Relaxed surfaces of Pb2SnTi7O20 (Cmm2)

Miller indices refer to the conventional cell with roughly a = 6.6 Å, b = 6.6 Å, c = 15.5 Å. A slab's termination, or an adsorbate's site, needn't be the most stable one. Unless it was free, the lattice is the bulk crystal's, which may come from another functional.

A (110) slab (60 O, 6 Pb, 3 Sn and 21 Ti atoms), relaxed in r2SCAN+rVV10 with the first 30 atoms held:
90
Lattice="4.6534 0 0 0 15.4821 0 0 0 28.1866" pbc="T T F"
O 1.465 0.068 12.049
O 1.42 3.109 12.003
O 1.42 6.043 12.004
O 1.42 8.973 12.004
O 1.424 11.94 12.008
Ti 2.325 1.682 12.91
Ti 2.325 4.603 12.91
Ti 2.325 7.531 12.91
Ti 2.325 10.449 12.91
Pb 2.325 13.722 12.91
O 3.185 0.068 13.77
O 3.231 3.109 13.816
O 3.231 6.043 13.816
O 3.23 8.973 13.815
O 3.227 11.94 13.812
O 0.945 1.726 14.29
O 0.905 4.591 14.329
O 0.905 7.508 14.329
O 0.928 10.404 14.306
O 0.87 13.667 14.364
Pb 4.651 0 15.236
Ti 4.651 3.123 15.236
Ti 4.651 6.042 15.236
Ti 4.651 8.963 15.236
Sn 4.651 12 15.236
O 3.743 4.591 16.144
O 3.743 7.508 16.144
O 3.778 13.667 16.109
O 3.703 1.726 16.183
O 3.72 10.404 16.167
O 1.692 11.933 7.206
O 1.651 0.1 7.266
O 1.734 3.094 7.313
O 1.738 8.99 7.332
O 1.743 6.041 7.375
Pb 2.353 13.74 8.069
Ti 2.191 1.592 8.235
Ti 2.202 10.495 8.256
Ti 2.216 4.558 8.35
Ti 2.214 7.526 8.357
O 3.422 0.005 8.919
O 3.443 12.022 8.969
O 3.411 3.064 9.102
O 3.405 9.011 9.121
O 3.398 6.042 9.157
O 1.04 1.686 9.637
O 1.013 10.453 9.647
O 0.973 4.574 9.695
O 0.97 7.524 9.699
O 1.063 13.671 9.737
Sn 0.043 12.064 10.532
Pb 0.038 15.421 10.543
Ti 4.561 3.082 10.568
Ti 4.607 6.041 10.571
Ti 4.556 9.002 10.579
O 3.719 1.684 11.497
O 3.753 4.572 11.47
O 3.754 7.522 11.475
O 3.736 10.456 11.469
O 3.806 13.665 11.464
O 1.478 0.042 16.715
O 1.419 3.061 16.7
O 1.422 6.038 16.669
O 1.42 9.007 16.692
O 1.42 11.967 16.685
Ti 2.244 4.53 17.535
Ti 2.326 1.551 17.64
Ti 2.254 7.531 17.566
Ti 2.302 10.498 17.585
Pb 2.35 13.731 17.595
O 3.326 0.036 18.418
O 3.284 6.038 18.435
O 3.34 11.975 18.424
O 3.297 3.064 18.474
O 3.284 9.008 18.468
O 1.066 4.557 18.997
O 1.059 7.524 19
O 1.128 1.601 19.081
O 1.11 10.516 19.07
O 1.089 13.681 19.242
Ti 4.54 3.112 19.828
Ti 4.531 6.044 19.759
Ti 4.512 8.983 19.847
Sn 4.63 12.055 19.94
Pb 4.606 15.397 20.104
O 4.039 4.575 20.775
O 4.029 7.499 20.779
O 4.077 10.406 20.913
O 4.085 1.719 20.981
O 3.908 13.621 21.01

A (110) slab (100 O, 10 Pb, 5 Sn and 35 Ti atoms), relaxed in r2SCAN+rVV10 with the first 60 atoms held:
150
Lattice="4.6534 0 0 0 15.4821 0 0 0 37.4935" pbc="T T F"
O 0.945 1.726 14.29
O 0.905 4.591 14.329
O 0.905 7.508 14.329
O 0.928 10.404 14.306
O 0.87 13.667 14.364
Pb 4.651 0 15.236
Ti 4.651 3.123 15.236
Ti 4.651 6.042 15.236
Ti 4.651 8.963 15.236
Sn 4.651 12 15.236
O 3.743 4.591 16.144
O 3.743 7.508 16.144
O 3.778 13.667 16.109
O 3.703 1.726 16.183
O 3.72 10.404 16.167
O 1.462 0.068 16.703
O 1.417 3.109 16.657
O 1.417 6.043 16.657
O 1.418 8.973 16.658
O 1.421 11.94 16.661
Ti 2.323 1.682 17.563
Ti 2.323 4.603 17.563
Ti 2.323 7.531 17.563
Ti 2.323 10.449 17.563
Pb 2.323 13.722 17.563
O 3.183 0.068 18.424
O 3.228 3.109 18.469
O 3.228 6.043 18.469
O 3.227 8.973 18.469
O 3.224 11.94 18.465
O 0.942 1.726 18.943
O 0.902 4.591 18.982
O 0.902 7.508 18.983
O 0.925 10.404 18.96
O 0.867 13.667 19.017
Pb 4.648 0 19.89
Ti 4.648 3.123 19.89
Ti 4.648 6.042 19.89
Ti 4.648 8.963 19.89
Sn 4.648 12 19.89
O 3.701 1.726 20.837
O 3.74 4.591 20.797
O 3.74 7.508 20.797
O 3.717 10.404 20.82
O 3.775 13.667 20.762
O 1.414 3.109 21.31
O 1.414 6.043 21.311
O 1.415 8.973 21.311
O 1.418 11.94 21.314
O 1.46 0.068 21.356
Ti 2.32 1.682 22.217
Ti 2.32 4.603 22.217
Ti 2.32 7.531 22.217
Ti 2.32 10.449 22.217
Pb 2.32 13.722 22.217
O 3.18 0.068 23.077
O 3.225 3.109 23.123
O 3.225 6.043 23.123
O 3.225 8.973 23.122
O 3.221 11.94 23.119
O 1.687 11.936 7.21
O 1.644 0.099 7.267
O 1.731 3.095 7.315
O 1.736 8.991 7.336
O 1.741 6.043 7.381
Pb 2.357 13.742 8.072
Ti 2.187 1.59 8.234
Ti 2.202 10.499 8.256
Ti 2.209 4.559 8.354
Ti 2.209 7.529 8.362
O 3.425 0.01 8.915
O 3.449 12.023 8.964
O 3.41 3.067 9.103
O 3.405 9.009 9.124
O 3.397 6.042 9.165
O 1.043 1.689 9.638
O 1.018 10.453 9.649
O 0.977 4.576 9.704
O 0.974 7.525 9.709
O 1.069 13.673 9.739
Sn 0.048 12.063 10.53
Pb 0.039 15.425 10.542
Ti 4.547 3.084 10.566
Ti 4.593 6.043 10.576
Ti 4.544 9.004 10.583
O 3.729 1.682 11.498
O 3.766 4.571 11.478
O 3.766 7.523 11.484
O 3.745 10.459 11.467
O 3.807 13.665 11.452
O 1.47 0.069 12.049
O 1.45 3.101 12.012
O 1.452 6.045 12.021
O 1.452 8.987 12.014
O 1.428 11.94 12.011
Ti 2.306 1.685 12.914
Ti 2.293 4.598 12.924
Ti 2.293 7.532 12.929
Ti 2.301 10.449 12.915
Pb 2.336 13.723 12.905
O 3.189 0.063 13.774
O 3.25 3.099 13.815
O 3.251 6.042 13.82
O 3.251 8.983 13.813
O 3.23 11.941 13.813
O 0.952 1.719 23.601
O 0.921 4.587 23.64
O 0.919 7.509 23.637
O 0.939 10.412 23.617
O 0.875 13.671 23.679
Pb 0.001 0.002 24.542
Ti 4.634 6.037 24.503
Ti 4.602 8.966 24.547
Sn 0 12.005 24.541
Ti 4.6 3.105 24.56
O 3.76 4.578 25.44
O 3.764 7.514 25.436
O 3.771 13.675 25.406
O 3.714 1.711 25.493
O 3.731 10.413 25.463
O 1.472 0.046 26.034
O 1.42 3.053 26.015
O 1.427 6.038 25.971
O 1.424 9.012 26
O 1.418 11.971 25.998
Ti 2.23 4.536 26.837
Ti 2.24 7.533 26.864
Ti 2.29 10.499 26.894
Pb 2.353 13.735 26.905
Ti 2.305 1.559 26.962
O 3.322 0.038 27.733
O 3.285 6.037 27.732
O 3.343 11.977 27.728
O 3.297 3.064 27.781
O 3.287 9.01 27.767
O 1.062 4.556 28.302
O 1.058 7.523 28.301
O 1.127 1.6 28.404
O 1.112 10.516 28.378
O 1.09 13.681 28.555
Ti 4.532 3.112 29.139
Ti 4.525 6.044 29.059
Ti 4.509 8.984 29.149
Sn 4.628 12.056 29.247
Pb 4.597 15.393 29.419
O 4.032 4.578 30.08
O 4.023 7.498 30.078
O 4.073 10.406 30.215
O 4.076 1.717 30.291
O 3.902 13.616 30.323
